Relaxed point defects in ThBa2Te4 (I-42d)

Each is one defect in a periodic cell, named by the atoms that it adds and removes. Nearby atoms may have rearranged, and its site needn't be the most stable one. Unless it was free, the lattice is the bulk crystal's, which may come from another functional.

Ba in place of one Te atom (Ba17Te31Th8, charge +4), relaxed in r2SCAN+rVV10:
56
Lattice="-9.8819 9.8819 0 9.8819 9.8819 0 0 9.8819 -10.1638" pbc="T T T"
Th -0.002 9.889 -10.148
Te -3.169 19.158 -9.973
Te 6.795 19.066 -9.935
Te -6.782 20.461 -9.931
Te 3.061 20.385 -9.785
Te 0.464 17.049 -9.383
Ba 3.985 17.24 -9.028
Ba -6.048 17.326 -8.985
Ba 6.036 22.191 -8.99
Ba -3.85 22.253 -8.936
Te 3.09 14.134 -8.031
Te -3.167 15.419 -7.989
Te 6.779 15.476 -7.978
Te 3.166 24.118 -7.99
Th -0.08 14.449 -7.562
Th 0.013 24.739 -7.513
Te -0.732 11.49 -7.299
Te -0.552 21.257 -7.318
Te 0.664 8.075 -7.195
Ba -2.768 18.611 -6.591
Ba 2.511 10.986 -6.425
Ba 7.313 18.57 -6.385
Ba 2.741 21.238 -6.417
Ba 0.719 18.322 -6.212
Te 4.014 17.929 -5.597
Te -4.069 11.731 -5.47
Te 5.663 11.681 -5.507
Te -5.717 17.923 -5.482
Th 4.973 14.787 -5.122
Th -4.905 14.85 -5.121
Te 1.835 14.133 -4.756
Te -1.623 15.625 -4.849
Te -8.063 14.184 -4.715
Te 8.09 15.499 -4.694
Ba -1.099 22.193 -3.86
Ba 1.11 7.449 -3.832
Ba -1.074 12.411 -3.823
Ba 1.255 17.009 -3.166
Te -1.749 18.984 -3.105
Te 1.822 20.345 -3.117
Te -1.758 9.201 -3.002
Te 1.851 10.621 -2.976
Th -4.912 9.922 -2.577
Th 4.991 9.88 -2.645
Te 4.168 6.757 -2.22
Te -4.212 13.039 -2.235
Te 5.678 12.98 -2.232
Te 4.443 16.594 -2.216
Ba -7.373 13.674 -1.323
Ba -2.504 15.957 -1.322
Ba -2.318 6.096 -1.21
Ba 2.553 13.647 -1.219
Te -0.63 3.148 -0.392
Th -0.057 10.114 -0.317
Te -0.702 13.116 -0.337
Te 0.627 16.55 -0.102

Ba in place of one Te atom (Ba17Te31Th8, charge +3, atomic moments summing to 0.5 μB), loosely relaxed in r2SCAN+rVV10:
56
Lattice="-9.8819 9.8819 0 9.8819 9.8819 0 0 9.8819 -10.1638" pbc="T T T"
Th 0.012 9.913 -10.154
Te 0.587 16.886 -9.895
Te -3.147 19.12 -9.908
Te 6.799 19.082 -9.887
Te -6.756 20.485 -9.844
Te 3.008 20.361 -9.688
Ba 4.064 17.227 -9.067
Ba -6.053 17.321 -8.949
Ba -3.825 22.238 -8.898
Ba 6.024 22.199 -8.936
Te 3.114 14.176 -7.994
Te -3.163 15.475 -8.012
Te 6.808 15.465 -7.973
Te 3.155 24.083 -7.97
Th -0.109 14.497 -7.651
Th 0.036 24.748 -7.528
Te -0.733 11.49 -7.275
Te -0.559 21.178 -7.344
Te 0.681 8.05 -7.173
Ba 0.952 18.058 -6.764
Ba -2.699 18.587 -6.463
Ba 2.49 11.014 -6.385
Ba 7.338 18.573 -6.373
Ba 2.667 21.185 -6.29
Te 4.074 17.929 -5.578
Te 5.66 11.686 -5.482
Te -5.714 17.95 -5.463
Te -4.104 11.733 -5.437
Th 4.943 14.797 -5.109
Th -4.896 14.856 -5.097
Te -1.704 15.607 -4.797
Te -8.074 14.202 -4.691
Te 1.825 14.159 -4.728
Te 8.079 15.494 -4.693
Ba -1.099 22.181 -3.883
Ba -1.084 12.424 -3.84
Ba 1.098 7.443 -3.744
Ba 1.172 17.135 -3.34
Te -1.8 9.221 -2.999
Te -1.78 19.02 -3.022
Te 1.823 20.406 -2.986
Te 1.857 10.634 -2.947
Th 4.992 9.89 -2.626
Th -4.922 9.943 -2.506
Te 4.215 6.752 -2.235
Te 5.656 12.983 -2.197
Te -4.236 13.052 -2.184
Te 4.362 16.634 -2.221
Ba 2.476 3.84 -1.27
Ba -2.397 6.076 -1.251
Ba -2.476 15.962 -1.308
Ba 2.529 13.681 -1.219
Te -0.684 3.123 -0.423
Th -0.069 10.096 -0.336
Te -0.699 13.123 -0.328
Te 0.666 16.602 -0.177

Ba in place of one Te atom (Ba17Te31Th8, charge +1, atomic moments summing to 0.5 μB), relaxed in r2SCAN+rVV10:
56
Lattice="-9.8819 9.8819 0 9.8819 9.8819 0 0 9.8819 -10.1638" pbc="T T T"
Th 0.014 9.894 -10.142
Te 0.648 16.755 -10.119
Te -3.167 19.095 -9.865
Te 6.793 19.08 -9.878
Te -6.768 20.494 -9.809
Te 2.966 20.348 -9.573
Ba 4.067 17.206 -9.113
Ba -6.068 17.324 -8.947
Ba -3.824 22.232 -8.89
Ba 6.003 22.183 -8.91
Te 3.108 14.172 -7.984
Te -3.159 15.475 -8.026
Te 6.784 15.47 -7.982
Te 3.145 24.098 -7.968
Th -0.108 14.556 -7.619
Th 0.012 24.702 -7.563
Te -0.747 11.526 -7.252
Te -0.609 21.336 -7.321
Te 0.662 8.044 -7.203
Ba 0.976 18.231 -7.126
Ba 2.467 10.998 -6.362
Ba -2.613 18.573 -6.442
Ba 7.329 18.572 -6.366
Ba 2.63 21.264 -6.208
Te 4.031 17.923 -5.624
Te 5.646 11.687 -5.485
Te -5.681 17.964 -5.487
Te -4.119 11.702 -5.399
Th -4.92 14.833 -5.1
Th 4.909 14.808 -5.13
Te -1.765 15.526 -4.768
Te 1.822 14.104 -4.702
Te -8.108 14.247 -4.67
Te 8.044 15.487 -4.698
Ba -1.113 22.192 -3.863
Ba -1.101 12.375 -3.772
Ba 1.084 7.458 -3.721
Ba 1.138 17.167 -3.539
Te -1.849 9.183 -2.989
Te -1.795 19.018 -3.029
Te 1.879 10.606 -2.901
Te 1.805 20.414 -2.944
Th 5.006 9.873 -2.692
Th -4.936 9.948 -2.517
Te 4.246 6.746 -2.267
Te 5.641 12.964 -2.182
Te 4.315 16.636 -2.24
Te -4.267 13.044 -2.143
Ba 2.433 3.847 -1.263
Ba -2.429 6.068 -1.261
Ba -2.46 15.962 -1.311
Ba 2.514 13.678 -1.215
Te -0.721 3.089 -0.393
Te -0.705 13.154 -0.333
Te 0.692 16.632 -0.275
Th -0.119 10.074 -0.23

Ba in place of one Th atom (Ba17Te32Th7, charge -2), loosely relaxed in r2SCAN+rVV10:
56
Lattice="-9.8819 9.8819 0 9.8819 9.8819 0 0 9.8819 -10.1638" pbc="T T T"
Ba -9.875 19.764 -10.161
Th 0.003 19.766 -10.158
Te 6.552 19.034 -9.863
Te -6.542 20.489 -9.858
Te -3.078 19.059 -9.809
Te 3.086 20.464 -9.806
Ba -6.082 17.299 -8.915
Ba 3.778 17.286 -8.901
Ba -3.776 22.237 -8.894
Ba 6.083 22.224 -8.907
Te 3.121 14.133 -7.984
Te -3.174 15.521 -7.981
Te 6.756 15.508 -7.987
Te 3.17 24 -7.978
Th -0.032 14.817 -7.644
Th 0.027 24.715 -7.636
Te 0.686 17.939 -7.208
Te -0.686 21.582 -7.218
Te 0.732 7.974 -7.13
Te -0.727 11.782 -7.138
Ba -2.457 8.772 -6.425
Ba 2.461 10.992 -6.421
Ba -2.497 18.642 -6.391
Ba 2.498 20.888 -6.386
Te -4.238 11.701 -5.45
Te 5.614 11.708 -5.474
Te -5.637 17.94 -5.451
Te 4.28 17.935 -5.478
Th -4.937 14.825 -5.076
Th 4.945 14.825 -5.078
Te -8.057 14.127 -4.719
Te 1.829 14.157 -4.694
Te -1.809 15.508 -4.719
Te 8.064 15.48 -4.695
Ba 1.124 7.382 -3.771
Ba -1.118 12.373 -3.784
Ba 1.111 17.301 -3.742
Ba -1.104 22.219 -3.745
Te -1.819 9.196 -2.951
Te 1.819 10.56 -2.953
Te -1.906 19.035 -3.028
Te 1.902 20.484 -3.029
Th -4.948 9.912 -2.545
Th 4.948 9.853 -2.541
Te 4.233 6.711 -2.185
Te -4.235 13.046 -2.184
Te 5.633 12.997 -2.177
Te 4.249 16.642 -2.183
Ba 2.462 3.798 -1.255
Ba -2.474 6.105 -1.27
Ba 2.476 13.656 -1.271
Ba -2.459 15.966 -1.257
Te 0.709 6.802 -0.356
Te -0.706 12.957 -0.367
Te -0.729 3.325 -0.316
Te 0.74 16.431 -0.307

Ba in place of one Th atom (Ba17Te32Th7, charge -1, atomic moments summing to 0.6 μB), loosely relaxed in r2SCAN+rVV10:
56
Lattice="-9.8819 9.8819 0 9.8819 9.8819 0 0 9.8819 -10.1638" pbc="T T T"
Te 6.556 19.044 -9.867
Te -6.547 20.479 -9.867
Te -3.076 19.067 -9.818
Te 3.081 20.453 -9.817
Ba -6.069 17.297 -8.906
Ba 3.783 17.284 -8.898
Ba -3.78 22.24 -8.895
Ba 6.059 22.23 -8.901
Te 3.122 14.135 -7.972
Te -3.17 15.52 -7.969
Te 6.756 15.508 -7.976
Te 3.165 24.004 -7.969
Th -0.017 14.855 -7.589
Th 0.013 24.687 -7.595
Te 0.732 7.97 -7.171
Te -0.734 11.79 -7.194
Te 0.687 17.974 -7.235
Te -0.687 21.555 -7.241
Ba -2.464 8.769 -6.437
Ba 2.465 10.995 -6.433
Ba -2.51 18.639 -6.396
Ba 2.51 20.897 -6.392
Te 5.615 11.708 -5.473
Te 4.276 17.934 -5.474
Te -4.226 11.699 -5.449
Te -5.648 17.936 -5.445
Th -4.935 14.822 -5.079
Th 4.948 14.826 -5.085
Te -8.063 14.122 -4.713
Te 1.822 14.155 -4.687
Te -1.804 15.515 -4.712
Te 8.071 15.481 -4.686
Ba 1.12 7.38 -3.778
Ba -1.108 12.375 -3.79
Ba 1.108 17.308 -3.754
Ba -1.103 22.212 -3.759
Te -1.806 9.195 -2.95
Te 1.809 10.56 -2.952
Te -1.905 19.032 -3.036
Te 1.901 20.487 -3.033
Th -4.944 9.909 -2.549
Th 4.947 9.854 -2.539
Te 4.209 6.716 -2.184
Te -4.204 13.037 -2.188
Te 5.66 12.993 -2.174
Te 4.22 16.643 -2.181
Ba 2.512 3.78 -1.258
Ba -2.514 6.117 -1.266
Ba 2.51 13.648 -1.267
Ba -2.499 15.983 -1.258
Te 0.669 6.741 -0.32
Te -0.67 13.005 -0.338
Te 0.692 16.396 -0.255
Te -0.671 3.363 -0.238
Ba 0.008 19.757 -0.082
Th -0.001 9.887 -0.034

Th in place of one Te atom (Ba16Te31Th9, charge +2, atomic moments summing to 2 μB), relaxed in r2SCAN+rVV10:
56
Lattice="-9.8819 9.8819 0 9.8819 9.8819 0 0 9.8819 -10.1638" pbc="T T T"
Th 0.039 9.929 -10.125
Te -3.194 19.077 -9.824
Te 6.844 19.087 -9.845
Te -6.739 20.516 -9.717
Te 2.941 20.279 -9.496
Ba 4.215 17.147 -9.239
Ba -6.073 17.311 -8.936
Ba 6.008 22.161 -8.895
Ba -3.798 22.224 -8.837
Te 3.086 14.226 -7.967
Te -3.202 15.45 -8.007
Te 6.839 15.46 -7.958
Te 3.131 24.047 -7.964
Th 1.207 18.164 -7.582
Th -0.13 14.667 -7.533
Th 0.055 24.791 -7.541
Te -0.477 21.071 -7.289
Te 0.64 8.081 -7.196
Te -0.74 11.588 -7.226
Ba -2.464 18.482 -6.401
Ba 2.456 11.041 -6.328
Ba 7.28 18.601 -6.334
Ba 2.649 21.2 -6.101
Te 3.892 17.87 -5.802
Te 5.678 11.692 -5.488
Te -5.666 17.99 -5.54
Te -4.114 11.734 -5.359
Th 4.892 14.809 -5.123
Th -4.915 14.875 -5.118
Te 1.81 14.116 -4.669
Te -8.11 14.248 -4.672
Te -1.803 15.468 -4.72
Te 8.048 15.498 -4.688
Ba 1.089 7.489 -3.755
Ba -1.103 22.197 -3.845
Ba -1.076 12.354 -3.729
Ba 1.088 17.255 -3.682
Te -1.874 9.18 -2.966
Te -1.801 19.043 -2.984
Th 5.027 9.882 -2.769
Te 1.896 10.605 -2.841
Te 1.834 20.444 -2.837
Te 4.291 6.735 -2.357
Th -4.921 9.999 -2.327
Te 4.296 16.702 -2.327
Te 5.613 12.96 -2.174
Te -4.225 13.065 -2.076
Ba -2.486 6.049 -1.259
Ba -2.403 15.961 -1.298
Ba 2.453 3.834 -1.246
Ba 2.499 13.718 -1.22
Te -0.722 3.109 -0.377
Te 0.728 16.666 -0.302
Th -0.153 10.038 -0.214
Te -0.675 13.139 -0.215
Te 0.67 6.819 -0.084

Th in place of one Te atom (Ba16Te31Th9, charge +4, atomic moments summing to 1 μB), relaxed in r2SCAN+rVV10:
56
Lattice="-9.8819 9.8819 0 9.8819 9.8819 0 0 9.8819 -10.1638" pbc="T T T"
Th 0.033 9.921 -10.127
Te 0.651 16.746 -10.09
Te 6.8 19.087 -9.897
Te -3.14 19.079 -9.805
Te -6.727 20.491 -9.734
Te 2.893 20.226 -9.416
Ba 4.206 17.048 -9.266
Ba -6.051 17.29 -8.97
Ba 6.015 22.167 -8.894
Ba -3.81 22.227 -8.841
Te 3.105 14.139 -7.97
Te -3.154 15.444 -8
Te 6.839 15.453 -7.957
Te 3.138 24.048 -7.96
Th 1.148 18.417 -7.585
Th -0.075 14.585 -7.51
Th 0.062 24.836 -7.513
Te 0.634 8.101 -7.208
Te -0.752 11.563 -7.22
Te -0.517 21.024 -7.236
Ba -2.614 18.449 -6.396
Ba 7.242 18.585 -6.355
Ba 2.465 11.018 -6.336
Ba 2.663 21.286 -6.035
Te 3.745 17.854 -5.918
Te 5.69 11.67 -5.483
Te -5.715 17.972 -5.534
Te -4.101 11.716 -5.35
Th 4.908 14.773 -5.15
Th -4.902 14.86 -5.101
Te 1.817 14.093 -4.687
Te -8.123 14.285 -4.661
Te -1.762 15.484 -4.738
Te 8.045 15.503 -4.699
Ba 1.074 7.506 -3.754
Ba -1.102 22.218 -3.796
Ba -1.07 12.365 -3.747
Ba 1.107 17.211 -3.63
Te -1.87 9.18 -2.981
Te -1.766 19.024 -3.029
Th 5.067 9.875 -2.774
Te 1.926 10.621 -2.821
Te 1.833 20.422 -2.836
Te 4.278 6.729 -2.37
Te 4.347 16.732 -2.421
Th -4.906 10.025 -2.291
Te 5.615 12.956 -2.173
Te -4.207 13.085 -2.086
Ba 2.457 3.826 -1.258
Ba -2.466 6.045 -1.261
Ba -2.398 15.967 -1.306
Ba 2.516 13.755 -1.23
Th -0.145 10.099 -0.351
Te -0.698 3.131 -0.342
Te 0.737 16.669 -0.296
Te -0.657 13.14 -0.172

Th in place of one Te atom (Ba16Te31Th9, charge +6), loosely relaxed in r2SCAN+rVV10:
56
Lattice="-9.8819 9.8819 0 9.8819 9.8819 0 0 9.8819 -10.1638" pbc="T T T"
Th 0.04 9.929 -10.152
Te 0.534 16.801 -9.972
Te -3.191 19.123 -9.855
Te 6.811 19.099 -9.941
Te -6.75 20.539 -9.733
Te 2.872 20.156 -9.375
Ba 4.3 17.033 -9.309
Ba -6.066 17.308 -8.989
Ba 5.964 22.143 -8.914
Ba -3.877 22.274 -8.879
Te 3.004 14.27 -7.968
Te -3.186 15.408 -8.013
Te 3.128 24.05 -7.957
Te 6.858 15.449 -7.933
Th -0.171 14.416 -7.519
Th 1.448 18.29 -7.539
Th 0.082 24.915 -7.478
Te 0.655 8.153 -7.215
Te -0.758 11.5 -7.219
Te -0.399 20.665 -7.216
Ba -2.681 18.419 -6.458
Ba 7.263 18.583 -6.377
Ba 2.487 11.049 -6.319
Ba 2.672 21.339 -5.985
Te 3.883 17.881 -5.806
Te 5.733 11.681 -5.537
Te -5.766 17.97 -5.539
Te -4.084 11.72 -5.364
Th 4.944 14.759 -5.1
Th -4.912 14.873 -5.113
Te -1.699 15.523 -4.81
Te 1.798 14.128 -4.696
Te -8.136 14.317 -4.656
Te 8.062 15.533 -4.678
Ba 1.084 7.537 -3.759
Ba -1.108 22.224 -3.81
Ba -1.074 12.401 -3.734
Ba 1.111 17.235 -3.558
Te -1.775 19.012 -3.085
Te -1.867 9.197 -3.005
Th 5.097 9.862 -2.84
Te 1.815 20.452 -2.828
Te 1.916 10.638 -2.747
Te 4.28 6.737 -2.384
Te 4.323 16.726 -2.389
Th -4.926 10.034 -2.338
Te 5.597 12.947 -2.199
Te -4.201 13.106 -2.124
Ba 2.455 3.856 -1.276
Ba -2.511 6.049 -1.261
Ba -2.381 15.951 -1.325
Ba 2.5 13.777 -1.223
Te -0.707 3.149 -0.351
Th -0.24 10.088 -0.41
Te 0.719 16.668 -0.274
Te -0.641 13.083 -0.035

Th in place of one Te atom (Ba16Te31Th9, charge -2), loosely relaxed in r2SCAN+rVV10:
56
Lattice="-9.8819 9.8819 0 9.8819 9.8819 0 0 9.8819 -10.1638" pbc="T T T"
Th 0.054 9.931 -10.157
Te -3.092 19.091 -9.783
Te 6.884 19.121 -9.802
Te 3.217 20.446 -9.834
Te -6.727 20.53 -9.73
Ba 4.193 17.304 -9.238
Ba -6.055 17.326 -8.894
Ba 6.063 22.215 -8.866
Ba -3.807 22.225 -8.842
Te 6.772 15.476 -7.965
Te 3.104 24.036 -7.972
Te 3.006 14.364 -7.937
Te -3.254 15.468 -7.907
Th 1.182 17.175 -7.575
Th 0.004 24.665 -7.572
Te -0.661 21.471 -7.271
Te 0.638 8.052 -7.241
Te -0.766 11.546 -7.207
Th -0.188 14.684 -7.164
Ba 2.452 11.087 -6.351
Ba -2.244 18.478 -6.413
Ba 2.493 20.922 -6.374
Ba 7.298 18.582 -6.312
Te 3.934 17.88 -5.758
Te 5.641 11.736 -5.469
Te -5.555 18.046 -5.533
Te -4.259 11.687 -5.359
Th -4.95 14.842 -5.095
Th 4.871 14.874 -5.115
Te -8.087 14.156 -4.681
Te 8.048 15.509 -4.686
Te 1.833 14.073 -4.538
Te -1.929 15.498 -4.514
Ba 1.126 7.473 -3.858
Ba -1.116 22.221 -3.849
Ba -1.14 12.338 -3.732
Ba 1.062 17.248 -3.716
Te -1.86 9.191 -2.953
Te 1.838 10.598 -2.936
Te -1.825 19.086 -2.946
Te 1.848 20.451 -2.899
Th 4.959 9.949 -2.653
Th -4.925 9.989 -2.448
Te 4.305 6.748 -2.344
Te 4.318 16.711 -2.259
Te 5.658 13.04 -2.171
Te -4.294 13.057 -2.063
Ba 2.414 3.904 -1.199
Ba -2.404 6.087 -1.174
Ba 2.531 13.717 -1.208
Ba -2.436 15.987 -1.211
Te 0.799 6.985 -0.478
Te -0.715 3.096 -0.388
Te 0.743 16.676 -0.352
Te -0.675 13.124 -0.333
Th 0.008 9.979 -0.08

Th in place of one Te atom (Ba16Te31Th9, charge +3, atomic moments summing to 1.5 μB), loosely relaxed in r2SCAN+rVV10:
56
Lattice="-9.8819 9.8819 0 9.8819 9.8819 0 0 9.8819 -10.1638" pbc="T T T"
Th 0.038 9.929 -10.137
Te 6.83 19.094 -9.863
Te -3.151 19.078 -9.81
Te -6.73 20.514 -9.732
Te 2.924 20.247 -9.479
Ba 4.224 17.123 -9.249
Ba -6.056 17.312 -8.957
Ba 6.004 22.167 -8.89
Ba -3.796 22.222 -8.829
Te 3.089 14.218 -7.973
Te -3.171 15.458 -8
Te 6.843 15.459 -7.954
Te 3.142 24.063 -7.965
Th 1.222 18.134 -7.569
Th -0.11 14.598 -7.523
Th 0.064 24.818 -7.526
Te -0.457 20.953 -7.277
Te 0.639 8.09 -7.208
Te -0.747 11.561 -7.222
Ba -2.556 18.485 -6.369
Ba 2.461 11.034 -6.334
Ba 7.273 18.594 -6.338
Ba 2.659 21.236 -6.106
Te 3.853 17.881 -5.833
Te 5.678 11.687 -5.475
Te -5.711 17.981 -5.525
Te -4.108 11.727 -5.349
Th 4.901 14.799 -5.131
Th -4.914 14.876 -5.109
Te 1.805 14.122 -4.683
Te -8.121 14.26 -4.677
Te -1.796 15.475 -4.723
Te 8.047 15.5 -4.688
Ba -1.102 22.201 -3.84
Ba 1.079 7.493 -3.748
Ba -1.08 12.368 -3.732
Ba 1.069 17.25 -3.668
Te -1.869 9.186 -2.967
Te -1.796 19.045 -2.989
Te 1.834 20.44 -2.851
Te 1.9 10.626 -2.849
Th 5.026 9.883 -2.737
Te 4.277 6.73 -2.355
Te 4.306 16.716 -2.372
Th -4.912 10.016 -2.319
Te 5.608 12.961 -2.165
Te -4.22 13.074 -2.072
Ba 2.451 3.838 -1.257
Ba -2.489 6.052 -1.259
Ba -2.409 15.964 -1.295
Ba 2.5 13.736 -1.222
Te -0.716 3.121 -0.365
Th -0.115 10.085 -0.295
Te 0.732 16.673 -0.312
Te -0.672 13.141 -0.179
Te 0.651 6.851 -0.053

Th in place of one Te atom (Ba16Te31Th9, charge +1, atomic moments summing to 1.4 μB), relaxed in r2SCAN+rVV10:
56
Lattice="-9.8819 9.8819 0 9.8819 9.8819 0 0 9.8819 -10.1638" pbc="T T T"
Th 0.04 9.944 -10.113
Te -3.175 19.068 -9.817
Te 6.844 19.08 -9.845
Te -6.73 20.514 -9.712
Te 2.945 20.278 -9.484
Ba 4.187 17.156 -9.243
Ba -6.073 17.311 -8.932
Ba 6.01 22.155 -8.894
Ba -3.779 22.223 -8.837
Te 3.105 14.223 -7.967
Te -3.222 15.437 -8.004
Te 6.825 15.474 -7.961
Te 3.123 24.048 -7.959
Th -0.107 14.768 -7.493
Th 1.162 18.073 -7.543
Th 0.043 24.782 -7.543
Te -0.492 21.057 -7.327
Te 0.642 8.079 -7.197
Te -0.736 11.624 -7.227
Ba -2.473 18.464 -6.404
Ba 2.447 11.053 -6.331
Ba 7.288 18.615 -6.34
Ba 2.635 21.178 -6.112
Te 3.898 17.872 -5.795
Te 5.674 11.689 -5.496
Te -5.668 17.996 -5.538
Te -4.118 11.738 -5.358
Th 4.888 14.816 -5.13
Th -4.918 14.866 -5.126
Te 1.83 14.109 -4.65
Te -8.111 14.243 -4.667
Te -1.815 15.467 -4.699
Te 8.047 15.49 -4.694
Ba -1.102 22.183 -3.866
Ba 1.088 7.49 -3.743
Ba -1.071 12.347 -3.7
Ba 1.094 17.248 -3.705
Te -1.889 9.172 -2.984
Te -1.804 19.037 -2.994
Te 1.91 10.61 -2.856
Th 5.026 9.881 -2.778
Te 1.835 20.436 -2.834
Te 4.299 6.734 -2.359
Th -4.91 9.992 -2.333
Te 4.298 16.695 -2.315
Te 5.619 12.955 -2.178
Te -4.231 13.061 -2.068
Ba -2.476 6.046 -1.253
Ba -2.401 15.966 -1.293
Ba 2.444 3.834 -1.235
Ba 2.507 13.718 -1.216
Te -0.73 3.104 -0.396
Te 0.733 16.686 -0.312
Th -0.128 10.038 -0.213
Te -0.667 13.166 -0.216
Te 0.67 6.855 -0.12

Th in place of one Te atom (Ba16Te31Th9, charge +5, atomic moments summing to 0.5 μB), loosely relaxed in r2SCAN+rVV10:
56
Lattice="-9.8819 9.8819 0 9.8819 9.8819 0 0 9.8819 -10.1638" pbc="T T T"
Th 0.028 9.945 -10.133
Te 0.566 16.831 -10.015
Te -3.175 19.117 -9.857
Te 6.803 19.095 -9.923
Te -6.748 20.524 -9.752
Te 2.85 20.132 -9.383
Ba 4.265 17.044 -9.283
Ba -6.059 17.311 -8.984
Ba 5.973 22.149 -8.912
Ba -3.855 22.252 -8.865
Te 3.065 14.225 -7.974
Te -3.198 15.42 -8.015
Te 3.125 24.055 -7.967
Te 6.857 15.45 -7.942
Th -0.119 14.596 -7.534
Th 0.077 24.898 -7.49
Th 1.348 18.251 -7.429
Te 0.661 8.137 -7.213
Te -0.747 11.578 -7.232
Te -0.44 20.74 -7.225
Ba -2.645 18.4 -6.438
Ba 7.284 18.603 -6.382
Ba 2.477 11.052 -6.343
Ba 2.668 21.315 -6.037
Te 3.895 17.879 -5.798
Te 5.722 11.666 -5.525
Te -5.746 17.976 -5.535
Te -4.097 11.721 -5.364
Th 4.932 14.757 -5.111
Th -4.91 14.866 -5.107
Te -1.761 15.503 -4.755
Te 1.818 14.121 -4.691
Te -8.136 14.293 -4.667
Te 8.058 15.529 -4.686
Ba 1.088 7.516 -3.754
Ba -1.072 12.395 -3.769
Ba -1.103 22.217 -3.827
Ba 1.097 17.208 -3.567
Te -1.771 19.019 -3.06
Te -1.858 9.2 -3.004
Te 1.813 20.434 -2.854
Th 5.081 9.866 -2.82
Te 1.91 10.631 -2.785
Te 4.278 6.737 -2.369
Te 4.319 16.715 -2.374
Th -4.925 10.021 -2.34
Te 5.6 12.948 -2.19
Te -4.205 13.082 -2.108
Ba 2.46 3.845 -1.274
Ba -2.498 6.048 -1.26
Ba -2.398 15.95 -1.31
Ba 2.503 13.763 -1.225
Te -0.695 3.164 -0.358
Th -0.2 10.083 -0.403
Te 0.718 16.672 -0.276
Te -0.644 13.084 -0.074

Th in place of one Te atom (Ba16Te31Th9, charge -1, atomic moments summing to 0.3 μB), loosely relaxed in r2SCAN+rVV10:
56
Lattice="-9.8819 9.8819 0 9.8819 9.8819 0 0 9.8819 -10.1638" pbc="T T T"
Th 0.057 9.929 -10.155
Te -3.114 19.113 -9.793
Te 6.881 19.127 -9.815
Te 3.221 20.456 -9.83
Te -6.721 20.528 -9.731
Ba 4.196 17.306 -9.237
Ba -6.058 17.319 -8.901
Ba 6.065 22.222 -8.861
Ba -3.815 22.248 -8.828
Te 6.784 15.49 -7.961
Te 3.112 24.027 -7.965
Te 3.023 14.349 -7.945
Te -3.251 15.478 -7.909
Th 1.162 17.144 -7.598
Th 0.013 24.681 -7.566
Te 0.644 8.056 -7.249
Te -0.772 11.522 -7.203
Th -0.184 14.645 -7.189
Te -0.681 21.517 -7.248
Ba 2.449 11.065 -6.35
Ba -2.267 18.506 -6.416
Ba 2.463 20.904 -6.381
Ba 7.296 18.585 -6.31
Te 3.923 17.841 -5.782
Te 5.633 11.73 -5.459
Te -5.561 18.042 -5.531
Te -4.285 11.674 -5.354
Th -4.954 14.856 -5.098
Th 4.889 14.854 -5.092
Te -8.091 14.147 -4.696
Te 8.049 15.518 -4.677
Te 1.842 14.067 -4.547
Te -1.923 15.499 -4.539
Ba 1.131 7.47 -3.875
Ba -1.14 12.347 -3.759
Ba -1.115 22.237 -3.819
Ba 1.059 17.254 -3.743
Te -1.845 9.2 -2.935
Te 1.829 10.594 -2.923
Te -1.822 19.094 -2.948
Te 1.849 20.449 -2.894
Th 4.955 9.956 -2.634
Th -4.921 9.997 -2.405
Te 4.303 6.75 -2.344
Te 4.321 16.72 -2.274
Te 5.662 13.041 -2.161
Te -4.278 13.06 -2.057
Ba 2.421 3.897 -1.209
Ba -2.415 6.08 -1.164
Ba 2.536 13.733 -1.209
Ba -2.432 15.984 -1.226
Te 0.8 6.977 -0.502
Te -0.702 3.105 -0.357
Te 0.743 16.678 -0.364
Te -0.669 13.099 -0.338
Th 0.036 9.976 -0.049

Th in place of one Te atom (Ba16Te31Th9, charge -3, atomic moments summing to 0.6 μB), loosely relaxed in r2SCAN+rVV10:
56
Lattice="-9.8819 9.8819 0 9.8819 9.8819 0 0 9.8819 -10.1638" pbc="T T T"
Th -0.003 9.919 -10.145
Te -3.183 19.072 -9.826
Te 6.788 19.072 -9.794
Te -6.76 20.476 -9.757
Te 3.036 20.313 -9.61
Ba 4.075 17.103 -9.141
Ba -6.068 17.311 -8.915
Ba 6.077 22.204 -8.886
Ba -3.781 22.201 -8.831
Te 3.165 24.071 -7.972
Te 3.185 14.099 -7.93
Te -3.143 15.462 -7.948
Te 6.822 15.463 -7.947
Th 0.031 24.67 -7.56
Th 1.015 18.087 -7.549
Te -0.689 11.759 -7.301
Th 0.09 15.14 -7.284
Te -0.549 21.295 -7.319
Te 0.613 8.066 -7.2
Ba 2.424 11.037 -6.352
Ba -2.391 18.506 -6.387
Ba 7.296 18.632 -6.343
Ba 2.661 21.175 -6.234
Te 3.894 17.892 -5.771
Te 5.636 11.689 -5.476
Te -5.639 17.99 -5.542
Te -4.111 11.716 -5.355
Th -4.909 14.843 -5.13
Th 4.893 14.857 -5.145
Te -8.08 14.207 -4.654
Te 8.05 15.487 -4.674
Te 1.863 14.097 -4.564
Te -1.861 15.487 -4.582
Ba -1.105 22.153 -3.979
Ba 1.092 7.454 -3.764
Ba -1.081 12.345 -3.76
Ba 1.095 17.262 -3.721
Te -1.86 9.177 -2.976
Te 1.87 10.577 -2.896
Te -1.822 19.054 -2.945
Te 1.871 20.442 -2.928
Th 4.993 9.87 -2.704
Th -4.909 9.964 -2.405
Te 4.263 6.729 -2.312
Te 4.308 16.681 -2.27
Te 5.607 12.959 -2.176
Te -4.271 13.047 -2.05
Ba 2.403 3.812 -1.201
Ba -2.455 6.018 -1.215
Ba 2.511 13.666 -1.18
Ba -2.446 15.976 -1.232
Te -0.778 2.965 -0.622
Te -0.688 13.143 -0.298
Te 0.731 16.67 -0.343
Te 0.683 6.79 -0.175
Th -0.128 9.995 -0.127
